Relaxed point defects in Ba2LiBiSe (P63/mmc)

Each is one defect in a periodic cell, named by the atoms that it adds and removes. Nearby atoms may have rearranged, and its site needn't be the most stable one. Unless it was free, the lattice is the bulk crystal's, which may come from another functional.

One Se vacancy (Ba28Bi14Li14Se13), relaxed in r2SCAN:
69
Lattice="9.779 8.4688 0 2.4447 -12.7033 0 0 0 -16.8017" pbc="T T T"
Ba 2.445 -9.832 -14.962
Ba 9.737 -5.67 -14.962
Ba 4.889 -5.646 -14.969
Ba 2.487 -1.436 -14.962
Ba 7.341 -1.41 -14.967
Ba 4.887 2.817 -14.967
Ba 9.775 2.828 -14.967
Li 0 0 -12.7
Li 4.894 -8.469 -12.585
Bi 2.446 -7.058 -12.596
Bi 7.334 -7.056 -12.596
Li 2.443 -4.238 -12.585
Li 7.332 -4.231 -12.585
Bi 4.888 -2.823 -12.596
Bi 9.778 -2.821 -12.61
Li 4.893 0.002 -12.584
Li 9.776 0.002 -12.584
Bi 2.447 1.412 -12.61
Bi 7.334 1.411 -12.593
Li 7.334 4.23 -12.584
Bi 9.778 5.644 -12.61
Ba 2.445 -9.896 -10.234
Ba 4.889 -5.646 -10.219
Ba 9.792 -5.638 -10.234
Ba 2.431 -1.404 -10.234
Ba 7.335 -1.413 -10.22
Ba 4.888 2.823 -10.22
Ba 9.779 2.825 -10.22
Se 4.888 -8.472 -8.401
Se 2.443 -4.231 -8.401
Se 7.338 -4.235 -8.401
Se 0 0 -8.401
Se 4.886 0 -8.401
Se 9.781 -0.003 -8.401
Se 7.336 4.238 -8.401
Ba 2.444 -7.059 -6.582
Ba 7.336 -7.057 -6.582
Ba 4.888 -2.822 -6.582
Ba 9.793 -2.831 -6.567
Ba 2.431 1.404 -6.567
Ba 7.334 1.411 -6.583
Ba 9.779 5.662 -6.567
Bi 2.445 -9.878 -4.192
Li 4.89 -8.465 -4.218
Bi 4.889 -5.646 -4.208
Bi 9.777 -5.646 -4.192
Li 2.448 -4.237 -4.218
Li 7.331 -4.236 -4.218
Bi 2.446 -1.413 -4.192
Bi 7.335 -1.411 -4.206
Li 4.892 -0.003 -4.217
Li 9.781 0.004 -4.217
Bi 4.889 2.822 -4.206
Bi 9.778 2.824 -4.206
Li 7.33 4.234 -4.217
Li 0 0 -4.101
Ba 2.449 -7.062 -1.834
Ba 7.336 -7.051 -1.834
Ba 4.883 -2.824 -1.834
Ba 9.737 -2.798 -1.84
Ba 2.487 1.435 -1.84
Ba 7.334 1.411 -1.833
Ba 9.779 5.597 -1.84
Se 4.895 -8.462 0.001
Se 2.447 -4.243 0.001
Se 7.326 -4.232 0.001
Se 4.898 -0.002 -0.001
Se 9.776 0.008 -0.001
Se 7.328 4.228 -0.001
